Relaxed point defects in GeCd2TeSe3 (P1)

Each is one defect in a periodic cell, named by the atoms that it adds and removes. Nearby atoms may have rearranged, and its site needn't be the most stable one. Unless it was free, the lattice is the bulk crystal's, which may come from another functional.

One Se vacancy (Cd14Ge7Se20Te7, charge +2), relaxed in r2SCAN+rVV10:
48
Lattice="8.7115 3.0302 5.805 -2.8671 8.8335 5.8817 -0.0411 -5.7362 11.5089" pbc="T T T"
Te 1.558 1.123 1.645
Cd 0.014 3.044 3.046
Se 4.081 1.459 4.329
Se 1.874 4.477 4.307
Cd 0.076 0.03 5.74
Cd 0.041 5.789 5.714
Ge 2.89 2.909 5.798
Ge -2.816 8.67 5.859
Se 1.408 1.777 7.264
Se 7.236 1.811 7.254
Se 1.329 7.542 7.347
Te -1.307 4.074 7.476
Te 4.422 4.096 7.504
Cd 2.911 0.158 8.725
Cd 2.921 6.028 8.898
Se 1.116 -1.354 10.03
Se 4.69 1.611 10.071
Se 1.162 4.475 10.119
Se 6.983 4.517 10.133
Se -1.1 7.428 10.145
Se 4.703 7.501 10.145
Se -1.093 1.645 10.194
Cd 2.832 -2.73 11.517
Ge 5.76 0.082 11.542
Cd 2.965 3.058 11.533
Ge 0.022 0.07 11.584
Ge -0.008 5.914 11.624
Ge 5.798 5.981 11.607
Cd 2.986 8.89 11.682
Se 4.303 -1.092 13.013
Se -1.493 4.76 13.084
Se 4.307 4.81 13.075
Te 1.63 1.248 13.245
Te 7.407 1.179 13.228
Te 1.593 7.044 13.302
Cd 6.221 3.45 14.154
Cd -0.041 3.094 14.507
Cd 5.72 -2.684 14.565
Cd 5.821 9 14.632
Se 7.658 -1.342 15.782
Se -1.725 1.519 15.827
Se 1.744 4.593 15.888
Se 4.062 7.471 15.927
Cd 5.806 6.096 17.39
Cd 6.32 -0.207 17.692
Ge 2.453 3.435 17.754
Se 7.191 1.971 18.832
Te 4.463 4.17 19.049

One Se vacancy (Cd14Ge7Se20Te7, charge -2), relaxed in r2SCAN+rVV10:
48
Lattice="8.7115 3.0302 5.805 -2.8671 8.8335 5.8817 -0.0411 -5.7362 11.5089" pbc="T T T"
Cd 0.058 2.973 2.946
Se 4.015 1.403 4.428
Se 1.795 4.431 4.364
Cd -0.004 -0.016 5.773
Cd 0.084 5.942 5.807
Ge 2.875 2.901 5.854
Se 1.37 1.747 7.297
Se 7.207 1.8 7.255
Se 1.464 7.666 7.314
Te 4.489 4.169 7.435
Te -1.297 4.12 7.47
Cd 2.903 0.184 8.785
Cd 2.904 6.029 8.802
Se 4.729 1.686 9.948
Se -1.046 1.529 10.135
Se 7.002 4.542 10.122
Se 1.2 4.491 10.155
Se -1.096 7.43 10.156
Se 4.68 7.476 10.174
Se 1.473 -1.449 10.336
Cd 3.06 3.033 11.488
Ge 5.421 -0.069 11.593
Ge 0.103 0.023 11.599
Ge 5.818 5.963 11.629
Ge -0.012 5.913 11.654
Cd 2.958 8.882 11.714
Cd 3.48 -2.406 12.119
Te 1.527 -4.559 12.961
Se -1.466 4.688 13.077
Se 4.364 4.774 13.078
Te 7.298 1.181 13.158
Te 1.698 1.23 13.255
Te 1.578 7.039 13.345
Cd 5.275 -2.669 14.188
Cd 5.904 3.137 14.52
Cd 0.068 3.156 14.626
Cd 5.796 9.021 14.647
Se 7.303 -1.427 15.675
Se -1.725 1.59 15.84
Se 4.103 1.674 15.872
Se 4.111 7.501 15.939
Se 1.766 4.637 16.005
Cd 5.88 0.194 17.243
Cd 5.833 6.028 17.336
Ge 2.928 3.109 17.38
Se 7.25 1.92 18.795
Te 4.448 4.281 19.087
Ge 5.711 6.075 23.104

One Se vacancy (Cd14Ge7Se20Te7, charge +1, atomic moments summing to 0.6 μB), relaxed in r2SCAN+rVV10:
48
Lattice="8.7115 3.0302 5.805 -2.8671 8.8335 5.8817 -0.0411 -5.7362 11.5089" pbc="T T T"
Te 1.564 1.121 1.658
Cd 0.031 3.053 3.05
Se 4.067 1.491 4.319
Se 1.846 4.5 4.354
Cd 0.073 0.034 5.744
Ge 2.895 2.926 5.806
Cd 0.094 5.871 5.854
Ge -2.81 8.669 5.866
Se 1.409 1.779 7.267
Se 7.23 1.806 7.252
Se 1.336 7.676 7.365
Te -1.333 4.062 7.48
Te 4.409 4.116 7.525
Cd 2.896 0.155 8.745
Cd 2.843 6.076 8.822
Se 1.139 -1.372 10.071
Se 4.672 1.623 10.089
Se 1.16 4.486 10.128
Se 6.987 4.522 10.136
Se -1.118 7.421 10.143
Se 4.688 7.492 10.108
Se -1.086 1.637 10.202
Cd 2.919 -2.797 11.514
Ge 0.02 0.056 11.599
Ge 5.747 0.091 11.557
Cd 2.934 3.057 11.554
Ge -0.017 5.919 11.631
Ge 5.776 5.99 11.59
Cd 2.985 8.908 11.638
Se 4.274 -1.054 13.028
Se -1.505 4.768 13.081
Se 4.291 4.819 13.072
Te 7.393 1.201 13.242
Te 1.585 1.269 13.269
Te 1.59 7.086 13.279
Cd 6.196 3.464 14.177
Cd 5.727 -2.709 14.48
Cd -0.048 3.147 14.57
Cd 5.796 8.986 14.637
Se 7.64 -1.353 15.796
Se -1.7 1.508 15.874
Se 1.737 4.581 15.897
Se 4.047 7.475 15.95
Ge 2.806 3.007 17.361
Cd 5.792 6.061 17.428
Cd 6.315 -0.206 17.702
Se 7.186 1.962 18.849
Te 4.422 4.209 19.021

One Se vacancy (Cd14Ge7Se20Te7, charge -1, atomic moments summing to 0.6 μB), relaxed in r2SCAN+rVV10:
48
Lattice="8.7115 3.0302 5.805 -2.8671 8.8335 5.8817 -0.0411 -5.7362 11.5089" pbc="T T T"
Cd 0.02 2.99 2.982
Se 4.016 1.465 4.36
Se 1.778 4.45 4.37
Cd -0.039 -0.058 5.782
Ge 2.849 2.909 5.846
Cd 0.072 5.952 5.826
Se 7.245 1.844 7.231
Se 1.35 1.728 7.273
Se 1.471 7.666 7.335
Te -1.308 4.11 7.472
Te 4.476 4.101 7.469
Cd 2.866 0.152 8.756
Cd 2.916 6.008 8.806
Se 4.691 1.582 10.031
Se -1.048 1.505 10.11
Se 1.198 4.475 10.144
Se 6.984 4.515 10.128
Se -1.101 7.44 10.16
Se 4.697 7.471 10.15
Se 1.428 -1.465 10.319
Cd 3.029 3.025 11.521
Ge 5.46 -0.174 11.583
Ge 0.075 0.017 11.607
Ge 0.01 5.922 11.633
Ge 5.81 5.955 11.625
Cd 2.995 8.935 11.65
Cd 3.47 -2.402 12
Te 1.562 -4.528 13.039
Se -1.45 4.719 13.069
Se 4.355 4.768 13.078
Te 7.236 1.115 13.164
Te 1.677 1.214 13.265
Te 1.607 7.09 13.289
Cd 5.392 -2.637 14.243
Cd 5.868 3.119 14.526
Cd 0.072 3.17 14.608
Cd 5.807 9.04 14.628
Se 7.375 -1.333 15.712
Se -1.714 1.629 15.854
Se 4.093 1.655 15.906
Se 4.126 7.48 15.91
Se 1.777 4.645 16.003
Cd 5.859 0.175 17.309
Cd 5.885 6.047 17.315
Ge 2.916 3.101 17.389
Se 7.219 1.934 18.821
Te 4.442 4.333 19.069
Ge 5.765 6.123 23.116

One Te vacancy (Cd14Ge7Se21Te6, charge +2), relaxed in r2SCAN+rVV10:
48
Lattice="8.7115 3.0302 5.805 -2.8671 8.8335 5.8817 -0.0411 -5.7362 11.5089" pbc="T T T"
Cd -0.225 3.317 3.393
Se 4.067 1.478 4.309
Se 1.871 4.467 4.355
Cd 0.102 0.054 5.813
Ge 2.944 2.914 5.845
Cd 0.203 5.84 5.99
Se 1.43 1.817 7.3
Se 7.262 1.825 7.275
Se 1.348 7.763 7.386
Te -1.314 4.026 7.503
Te 4.49 4.138 7.505
Cd 2.902 0.181 8.74
Cd 2.853 6.051 8.798
Se 1.174 -1.414 10.087
Se -1.098 1.56 10.105
Se 4.693 1.624 10.115
Se 1.167 4.481 10.132
Se 6.988 4.459 10.15
Se -1.127 7.465 10.127
Se 4.695 7.44 10.165
Cd 3.317 -2.451 11.186
Ge 5.55 11.393 11.318
Ge 0.017 0.066 11.583
Ge 5.844 0.162 11.607
Cd 2.952 3.064 11.578
Ge -0.012 5.944 11.596
Cd 2.933 8.849 11.622
Ge 5.773 5.914 11.655
Se 4.338 -0.99 13.081
Se -1.515 4.803 13.05
Se 4.304 4.779 13.117
Te 1.596 1.213 13.26
Te 7.41 1.302 13.291
Te 1.578 7.07 13.304
Cd 5.733 -2.777 14.412
Cd 0.005 3.187 14.425
Cd 5.778 3.165 14.605
Cd 5.851 8.939 14.664
Se 7.63 -1.315 15.802
Se -1.579 1.505 15.871
Se 4.042 1.596 15.898
Se 1.806 4.508 15.886
Se 4.054 7.492 15.98
Cd 5.813 0.133 17.295
Ge 2.886 3.027 17.418
Cd 5.881 6.049 17.358
Se 7.235 1.851 18.76
Te 4.521 4.206 19.022

One Te vacancy (Cd14Ge7Se21Te6, charge -2), relaxed in r2SCAN+rVV10:
48
Lattice="8.7115 3.0302 5.805 -2.8671 8.8335 5.8817 -0.0411 -5.7362 11.5089" pbc="T T T"
Cd 0.538 2.904 2.609
Se 4.063 1.493 4.326
Se 1.837 4.501 4.435
Cd 0.059 0.083 5.713
Cd 0.034 5.965 5.748
Ge 2.933 2.951 5.843
Se 7.306 1.841 7.234
Se 1.483 1.733 7.291
Te -1.29 4.091 7.42
Se 1.332 7.697 7.385
Te 4.535 4.156 7.481
Cd 2.906 0.046 8.804
Cd 2.864 6.021 8.754
Se 7.24 4.629 9.931
Se 1.14 -1.409 10.124
Se -1.165 1.607 10.109
Se 4.71 1.565 10.055
Se 1.173 4.461 10.11
Se -1.135 7.396 10.116
Se 4.686 7.441 10.1
Cd 2.992 3.023 11.5
Ge 5.937 5.942 11.47
Ge -0.045 0.062 11.554
Ge 5.756 0.055 11.599
Ge 0.017 5.927 11.602
Cd 3.054 8.979 11.656
Cd 2.363 -3.169 12.148
Se 4.439 4.755 12.919
Se 4.267 -1.138 12.967
Se -1.439 4.774 13.091
Te 1.587 1.261 13.19
Te 7.401 1.299 13.199
Te 1.651 7.061 13.247
Cd 5.755 -2.647 14.543
Cd -0.025 3.076 14.609
Cd 5.792 3.158 14.56
Cd 5.755 8.97 14.566
Se -1.789 1.519 15.783
Se 7.542 -1.297 15.898
Se 3.987 1.739 15.927
Se 4.089 7.441 15.977
Se 1.396 4.663 16.222
Cd 5.884 0.248 17.278
Ge 2.765 3.157 17.444
Cd 5.86 6.063 17.439
Ge -2.555 3.173 17.527
Se 7.277 1.899 18.856
Te 4.452 4.239 19.08

One Te vacancy (Cd14Ge7Se21Te6, charge +1, atomic moments summing to 0.6 μB), relaxed in r2SCAN+rVV10:
48
Lattice="8.7115 3.0302 5.805 -2.8671 8.8335 5.8817 -0.0411 -5.7362 11.5089" pbc="T T T"
Cd -0.228 3.326 3.373
Se 4.04 1.464 4.306
Se 1.856 4.469 4.355
Cd 0.086 0.046 5.79
Ge 2.935 2.916 5.837
Cd 0.112 5.912 5.883
Ge -2.78 8.715 5.873
Se 1.413 1.812 7.283
Se 7.245 1.835 7.264
Se 1.344 7.746 7.364
Te -1.316 4.068 7.492
Te 4.482 4.141 7.496
Cd 2.903 0.181 8.718
Cd 2.842 6.044 8.786
Se 1.178 -1.419 10.056
Se -1.106 1.555 10.103
Se 4.685 1.611 10.113
Se 1.166 4.475 10.136
Se 6.982 4.471 10.136
Se -1.141 7.432 10.131
Se 4.68 7.427 10.162
Cd 3.326 -2.482 11.141
Ge 0.026 0.053 11.566
Ge 5.828 0.135 11.601
Cd 2.953 3.063 11.576
Ge -0.014 5.931 11.61
Cd 2.998 8.929 11.635
Ge 5.782 5.926 11.656
Se 4.344 -1.051 13.062
Se -1.488 4.77 13.079
Se 4.314 4.774 13.113
Te 1.606 1.201 13.233
Te 7.407 1.288 13.266
Te 1.593 7.088 13.276
Cd 5.772 -2.775 14.511
Cd -0.069 3.056 14.498
Cd 5.784 3.147 14.597
Cd 5.779 8.982 14.618
Se 7.598 -1.326 15.813
Se 1.784 4.455 15.847
Se -1.721 1.482 15.865
Se 4.058 1.582 15.903
Se 4.056 7.468 15.985
Cd 5.863 0.094 17.257
Ge 2.887 3.02 17.409
Cd 5.879 6.047 17.383
Se 7.231 1.857 18.746
Te 4.501 4.202 19.029

One Te vacancy (Cd14Ge7Se21Te6, charge -1, atomic moments summing to 0.6 μB), relaxed in r2SCAN+rVV10:
48
Lattice="8.7115 3.0302 5.805 -2.8671 8.8335 5.8817 -0.0411 -5.7362 11.5089" pbc="T T T"
Cd 0.412 2.892 2.662
Se 4.086 1.46 4.327
Se 1.834 4.435 4.374
Cd 0.039 0.033 5.724
Ge 2.927 2.905 5.832
Cd 0.069 5.955 5.753
Se 1.456 1.709 7.277
Se 7.356 1.913 7.251
Te -1.272 4.094 7.418
Se 1.355 7.685 7.386
Te 4.507 4.136 7.468
Cd 2.897 0.028 8.775
Cd 2.883 6.023 8.784
Se 7.19 4.567 9.944
Se 1.134 -1.418 10.141
Se 4.678 1.542 10.06
Se -1.161 1.595 10.099
Se 1.179 4.46 10.11
Se -1.122 7.407 10.117
Se 4.719 7.457 10.099
Cd 2.988 3.028 11.51
Ge 5.942 5.946 11.48
Ge 5.717 0.01 11.574
Ge -0.039 0.078 11.561
Ge 0.037 5.937 11.598
Ge 0.263 -5.541 11.658
Cd 3.105 8.991 11.674
Cd 2.37 -3.136 12.028
Se 4.445 4.762 12.919
Se 4.242 -1.166 13.01
Se -1.433 4.793 13.08
Te 7.344 1.245 13.186
Te 1.584 1.261 13.211
Te 1.674 7.067 13.246
Cd 5.79 3.151 14.549
Cd 5.769 -2.678 14.554
Cd 0.002 3.125 14.592
Cd 5.781 8.982 14.571
Se 7.533 -1.255 15.889
Se -1.761 1.643 15.893
Se 3.978 1.736 15.918
Se 4.087 7.439 15.949
Se 1.447 4.674 16.22
Cd 5.831 0.247 17.282
Cd 5.87 6.08 17.422
Ge 2.788 3.149 17.456
Se 7.282 1.879 18.853
Te 4.483 4.245 19.073

One Cd vacancy (Cd13Ge7Se21Te7, charge -2), relaxed in r2SCAN+rVV10:
48
Lattice="8.7115 3.0302 5.805 -2.8671 8.8335 5.8817 -0.0411 -5.7362 11.5089" pbc="T T T"
Te 1.685 1.127 1.561
Cd 0.081 2.946 2.874
Se 4.093 1.529 4.294
Se 1.778 4.442 4.33
Cd 0.085 0.072 5.733
Ge 2.911 2.948 5.801
Cd 0.082 5.916 5.804
Ge -2.825 8.773 5.925
Se 7.217 1.774 7.238
Se 1.471 1.765 7.267
Se 1.503 7.612 7.291
Te -1.302 4.099 7.473
Te 4.519 4.104 7.464
Cd 2.923 5.986 8.794
Cd 2.827 0.09 8.897
Se 1.066 -1.41 10.101
Se -1.214 1.635 10.137
Se 4.657 1.612 10.107
Se 7.002 4.532 10.118
Se -1.062 7.452 10.126
Se 1.194 4.48 10.158
Se 4.683 7.448 10.168
Ge -0.047 0.057 11.512
Ge 5.743 0.097 11.633
Cd 2.96 3.038 11.608
Ge 5.808 5.936 11.634
Cd 2.95 8.91 11.635
Ge -0.001 5.929 11.654
Se 4.244 -1.134 12.887
Se -1.447 4.746 13.126
Se 4.33 4.789 13.107
Te 1.527 1.224 13.211
Te 7.436 1.288 13.216
Te 1.583 7.113 13.318
Cd 5.73 -2.644 14.379
Cd 5.813 3.132 14.569
Cd 5.826 9.028 14.635
Cd 0.072 3.164 14.663
Se 7.553 -1.319 15.84
Se 4.12 1.545 15.871
Se -1.732 1.591 15.888
Se 1.807 4.591 15.986
Se 4.1 7.532 15.97
Cd 5.905 0.176 17.314
Ge 2.925 3.059 17.305
Cd 5.815 6.093 17.439
Se 7.214 1.929 18.835
Te 4.474 4.207 19.049

One Cd vacancy (Cd13Ge7Se21Te7, charge -1, atomic moments summing to 0.6 μB), relaxed in r2SCAN+rVV10:
48
Lattice="8.7115 3.0302 5.805 -2.8671 8.8335 5.8817 -0.0411 -5.7362 11.5089" pbc="T T T"
Cd 0.071 2.904 2.916
Se 4.084 1.474 4.348
Se 1.783 4.378 4.355
Cd 0.073 0.039 5.815
Cd 0.102 5.903 5.8
Ge 2.907 2.899 5.854
Se 1.462 1.726 7.344
Se 7.36 1.889 7.284
Se 1.394 7.699 7.294
Te -1.286 4.077 7.458
Te 4.48 4.118 7.503
Cd 2.865 6.057 8.778
Cd 2.819 0.018 8.941
Se -1.195 1.576 10.135
Se 4.663 1.563 10.116
Se 7.03 4.464 10.107
Se 1.035 -1.495 10.187
Se 1.19 4.498 10.16
Se -1.09 7.462 10.158
Se 4.688 7.45 10.17
Ge -0.091 0.033 11.587
Ge 5.738 0.048 11.638
Cd 2.958 3.019 11.594
Ge 5.833 5.922 11.605
Ge 0.027 5.956 11.651
Cd 3.04 8.971 11.701
Te 1.728 -4.087 12.529
Se 4.222 -1.153 12.908
Se -1.433 4.779 13.112
Se 4.343 4.778 13.068
Te 1.537 1.193 13.222
Te 7.383 1.27 13.255
Te 1.616 7.125 13.322
Cd 5.671 -2.709 14.382
Cd 5.748 3.122 14.597
Cd 0.108 3.188 14.615
Cd 5.858 8.987 14.656
Se 7.492 -1.327 15.787
Se -1.689 1.599 15.845
Se 4.073 1.525 15.907
Se 1.864 4.609 15.914
Se 4.117 7.504 15.982
Cd 5.872 0.159 17.33
Ge -2.827 3.076 17.326
Ge 2.891 3.077 17.309
Cd 5.847 6.076 17.455
Se 7.171 1.9 18.89
Te 4.466 4.196 19.048

One Ge vacancy (Cd14Ge6Se21Te7, charge -4), relaxed in r2SCAN+rVV10:
48
Lattice="8.7115 3.0302 5.805 -2.8671 8.8335 5.8817 -0.0411 -5.7362 11.5089" pbc="T T T"
Te 1.269 0.988 1.436
Cd 0.21 2.966 2.907
Se 4.083 1.482 4.316
Se 1.802 4.486 4.414
Cd 0.049 0.064 5.637
Cd -0.081 5.987 5.676
Ge 2.947 2.942 5.806
Se 1.454 1.735 7.231
Se 7.261 1.871 7.31
Se 1.413 7.642 7.309
Te -1.293 4.09 7.488
Te 4.533 4.13 7.469
Cd 2.933 6.04 8.74
Cd 2.911 0.119 8.762
Se 1.17 -1.37 10.09
Se -1.153 1.584 10.148
Se 4.708 1.589 10.082
Se 1.222 4.487 10.117
Se 7 4.6 10.083
Se -1.084 7.428 10.075
Se 4.641 7.459 10.219
Cd 2.994 3.042 11.535
Ge -0.008 0.05 11.592
Ge 5.794 0.061 11.583
Ge -0.012 5.925 11.606
Ge 5.824 5.964 11.632
Cd 2.854 -2.994 11.703
Cd 3.05 9.088 11.795
Se 4.298 -1.127 12.969
Se -1.421 4.74 13.124
Se 4.364 4.74 13.087
Te 1.606 1.269 13.201
Te 7.443 1.293 13.173
Te 1.611 7.08 13.254
Cd 5.731 9.052 14.521
Cd 5.808 -2.616 14.63
Cd 5.825 3.105 14.59
Cd -0.067 3.014 14.709
Se 7.554 -1.243 15.807
Se -1.822 1.641 15.9
Se 1.766 4.584 15.92
Se 4.085 1.642 15.956
Se 4.147 7.44 16.017
Cd 6.009 0.156 17.235
Ge 2.883 3.111 17.425
Cd 5.862 6.031 17.524
Se 7.246 1.941 18.856
Te 4.481 4.207 19.15

One Ge vacancy (Cd14Ge6Se21Te7, charge -3, atomic moments summing to 0.6 μB), relaxed in r2SCAN+rVV10:
48
Lattice="8.7115 3.0302 5.805 -2.8671 8.8335 5.8817 -0.0411 -5.7362 11.5089" pbc="T T T"
Cd 0.181 2.875 2.847
Se 4.115 1.505 4.294
Se 1.776 4.416 4.344
Cd -0.07 5.968 5.617
Cd 0.032 0.025 5.7
Ge 2.935 2.934 5.787
Se 1.446 1.743 7.224
Se 1.355 7.667 7.284
Se 7.212 1.854 7.363
Te -1.283 4.105 7.457
Te 4.481 4.145 7.474
Cd 2.935 0.155 8.738
Cd 2.874 6.073 8.741
Se 1.183 -1.319 10.064
Se -1.151 1.592 10.144
Se 4.711 1.576 10.117
Se 1.205 4.492 10.126
Se 7.006 4.534 10.089
Se -1.127 7.392 10.113
Se 4.658 7.441 10.187
Cd 2.995 3.056 11.546
Cd 2.836 -2.923 11.625
Ge 5.768 0.024 11.609
Ge 0.002 0.074 11.596
Ge 0.008 5.933 11.616
Ge 5.842 5.95 11.615
Cd 3.089 9.066 11.763
Te 1.054 -4.782 12.617
Se 4.357 -1.206 13.061
Se -1.394 4.748 13.118
Se 4.376 4.756 13.082
Te 1.643 1.251 13.204
Te 7.397 1.251 13.219
Te 1.625 7.098 13.245
Cd 5.707 9.006 14.533
Cd 5.808 3.116 14.603
Cd -0.013 3.02 14.679
Cd 5.969 -2.616 14.755
Se -1.808 1.649 15.84
Se 1.771 4.609 15.92
Se 7.68 -1.126 15.998
Se 4.056 1.665 15.975
Se 4.125 7.414 16.036
Cd 5.932 0.231 17.305
Ge 2.871 3.155 17.458
Cd 5.879 6.035 17.52
Se 7.274 1.957 18.885
Te 4.537 4.2 19.188

One interstitial Se atom (Cd14Ge7Se22Te7, charge -2), loosely relaxed in r2SCAN+rVV10:
50
Lattice="8.7115 3.0302 5.805 -2.8671 8.8335 5.8817 -0.0411 -5.7362 11.5089" pbc="T T T"
Te 1.539 1.016 1.487
Cd -0.087 2.756 2.908
Se 1.579 4.381 4.267
Se 3.957 1.496 4.404
Cd -0.016 6.041 5.669
Cd 0.158 -0.082 5.782
Ge 2.731 2.98 5.765
Cd 5.57 0.698 6.42
Se 1.341 1.766 7.298
Se 1.443 7.715 7.259
Te 4.281 4.186 7.414
Te -1.281 4.278 7.496
Se 7.121 2.291 7.954
Cd 2.825 0.129 8.772
Cd 2.7 6.042 8.808
Se 4.932 6.918 9.855
Se 1.125 -1.435 10.051
Se -1.127 1.57 10.132
Se 7.028 4.167 10.143
Se -0.994 7.433 10.126
Se 4.603 1.531 10.159
Se 1.188 4.436 10.23
Se 4.928 9.269 11.036
Cd 2.928 -2.9 11.477
Ge 0.002 0.03 11.569
Ge 5.775 0.039 11.604
Cd 3.068 3.138 11.637
Ge 6.043 5.788 11.644
Ge 0.054 5.98 11.647
Ge 5.688 11.534 11.575
Se 4.325 -1.204 13.017
Te 1.712 1.17 13.137
Se -1.366 4.798 13.114
Se 4.414 4.841 13.154
Te 7.378 1.209 13.259
Te 1.653 7.132 13.335
Cd 0.441 3.327 14.397
Cd 5.755 -2.834 14.579
Cd 5.813 3.129 14.585
Cd 5.751 9.151 14.555
Se -1.304 1.898 15.558
Se 7.484 -1.286 15.809
Se 4.065 1.583 15.874
Se 2.016 4.727 15.94
Se 4.183 7.515 16.003
Cd 5.856 0.134 17.312
Ge 2.982 3.086 17.38
Cd 5.92 6.074 17.483
Se 7.231 1.877 18.809
Te 4.561 4.196 19.082

One interstitial Se atom (Cd14Ge7Se22Te7, charge -1, atomic moments summing to 0.7 μB), loosely relaxed in r2SCAN+rVV10:
50
Lattice="8.7115 3.0302 5.805 -2.8671 8.8335 5.8817 -0.0411 -5.7362 11.5089" pbc="T T T"
Te 1.561 1.072 1.516
Cd 0.009 2.889 2.904
Se 1.655 4.492 4.303
Se 3.891 1.566 4.37
Cd 0.017 6.035 5.738
Cd 0.191 -0.06 5.803
Ge 2.738 3.043 5.807
Cd 5.311 0.647 6.375
Se 1.388 1.785 7.326
Se 1.435 7.736 7.295
Te 4.359 4.212 7.438
Te -1.227 4.176 7.492
Se 7.099 2.137 7.794
Cd 2.858 0.128 8.803
Cd 2.772 6.08 8.796
Se 5.038 7.1 9.86
Se 1.127 -1.428 10.042
Se -1.114 1.589 10.105
Se 4.67 1.557 10.125
Se 7.12 4.298 10.148
Se -1.017 7.405 10.123
Se 1.22 4.468 10.186
Se 4.782 9.046 11.267
Cd 2.945 -2.866 11.472
Ge 0.007 0.051 11.545
Ge 5.803 0.045 11.59
Cd 3.048 3.086 11.592
Ge 6.051 5.807 11.632
Ge 0.035 5.94 11.645
Ge 5.732 11.569 11.584
Se 4.314 -1.145 12.998
Te 1.689 1.184 13.149
Se -1.395 4.752 13.104
Se 4.43 4.817 13.076
Te 7.414 1.207 13.244
Te 1.617 7.06 13.358
Cd 5.723 -2.787 14.547
Cd 0.306 3.236 14.46
Cd 5.84 3.133 14.564
Cd 5.761 9.051 14.588
Se -1.432 1.738 15.595
Se 7.488 -1.296 15.797
Se 4.081 1.613 15.871
Se 1.955 4.673 15.914
Se 4.154 7.454 15.997
Cd 5.881 0.173 17.284
Ge 2.965 3.088 17.382
Cd 5.914 6.036 17.468
Se 7.238 1.915 18.796
Te 4.522 4.206 19.102

One interstitial Te atom (Cd14Ge7Se21Te8, charge -2), relaxed in r2SCAN+rVV10:
50
Lattice="8.7115 3.0302 5.805 -2.8671 8.8335 5.8817 -0.0411 -5.7362 11.5089" pbc="T T T"
Te 1.484 1.223 1.729
Cd -0.483 2.961 2.798
Te 2.782 3.191 4.18
Se 4.481 0.973 4.256
Cd 0.233 0.125 5.934
Cd 0.078 5.85 6.071
Ge 2.131 3.818 6.634
Se 7.288 1.922 7.377
Se 1.473 7.702 7.352
Se 1.443 1.669 7.641
Te -1.392 4.03 7.66
Te 4.569 4.165 7.688
Cd 3.074 0.033 8.754
Cd 3.136 6.272 8.865
Se -1.179 1.483 9.933
Se 1.249 -1.502 9.991
Se 4.825 1.555 10.026
Se 1.241 4.68 9.972
Se -1.073 7.493 10.205
Se 7.05 4.374 10.311
Se 4.952 7.511 10.305
Cd 2.971 3.086 11.235
Ge -0.047 -0.041 11.368
Cd 2.954 -2.824 11.583
Ge 5.838 0.029 11.554
Ge 0.069 5.946 11.609
Ge 5.862 5.859 11.727
Cd 3.232 8.869 11.865
Te 1.586 1.317 12.864
Se 4.298 4.628 13.013
Se -1.402 4.679 12.993
Se 4.417 -1.149 13.052
Te 7.449 1.188 13.208
Te 1.716 6.949 13.32
Cd 5.84 -2.977 14.503
Cd 0.011 2.99 14.524
Cd 5.734 2.974 14.512
Cd 5.829 9.087 14.707
Se 0.769 -0.734 15.255
Se 3.855 1.504 15.723
Se 7.496 -1.327 15.765
Se 1.719 4.534 15.893
Se 4.129 7.437 15.906
Se -1.734 1.6 15.973
Cd 5.556 -0.068 17.079
Ge 2.877 3.014 17.305
Cd 5.941 5.997 17.269
Ge -2.899 3.092 17.381
Se 7.007 1.816 18.366
Te 4.581 4.16 18.876

One interstitial Te atom (Cd14Ge7Se21Te8, charge -1, atomic moments summing to 0.6 μB), relaxed in r2SCAN+rVV10:
50
Lattice="8.7115 3.0302 5.805 -2.8671 8.8335 5.8817 -0.0411 -5.7362 11.5089" pbc="T T T"
Te 1.531 1.141 1.65
Cd -0.445 2.837 2.707
Se 4.48 1.026 4.166
Te 2.848 3.222 4.199
Cd 0.199 0.11 5.94
Cd 0.041 5.876 6.022
Ge 2.139 3.854 6.674
Se 1.481 7.662 7.34
Se 7.262 1.893 7.359
Se 1.445 1.685 7.602
Te -1.373 4.047 7.644
Te 4.589 4.148 7.69
Cd 3.055 0.051 8.767
Cd 3.129 6.231 8.883
Se 1.217 -1.479 9.99
Se -1.168 1.498 9.959
Se 1.245 4.641 10.017
Se 4.798 1.568 10.052
Se -1.069 7.501 10.213
Se 7.043 4.383 10.303
Se 4.924 7.522 10.301
Cd 2.986 3.092 11.328
Ge -0.054 -0.03 11.397
Cd 2.951 -2.84 11.513
Ge 5.845 0.046 11.55
Ge 0.058 5.944 11.619
Ge 5.863 5.881 11.722
Ge 5.818 11.815 11.657
Cd 3.164 8.853 11.847
Te 1.558 1.293 12.946
Se 4.388 -1.149 12.997
Se -1.425 4.701 13.009
Se 4.317 4.667 13.049
Te 7.44 1.181 13.227
Te 1.695 6.958 13.334
Cd 5.872 -2.9 14.41
Cd -0.006 3.041 14.532
Cd 5.749 2.993 14.52
Cd 5.842 9.087 14.703
Se 0.795 -0.837 15.238
Se 3.886 1.503 15.739
Se 7.499 -1.306 15.784
Se -1.745 1.594 15.936
Se 1.758 4.529 15.88
Se 4.129 7.447 15.913
Cd 5.589 -0.021 17.134
Ge 2.883 3 17.313
Cd 5.934 6.004 17.285
Se 7.016 1.838 18.449
Te 4.596 4.132 18.895
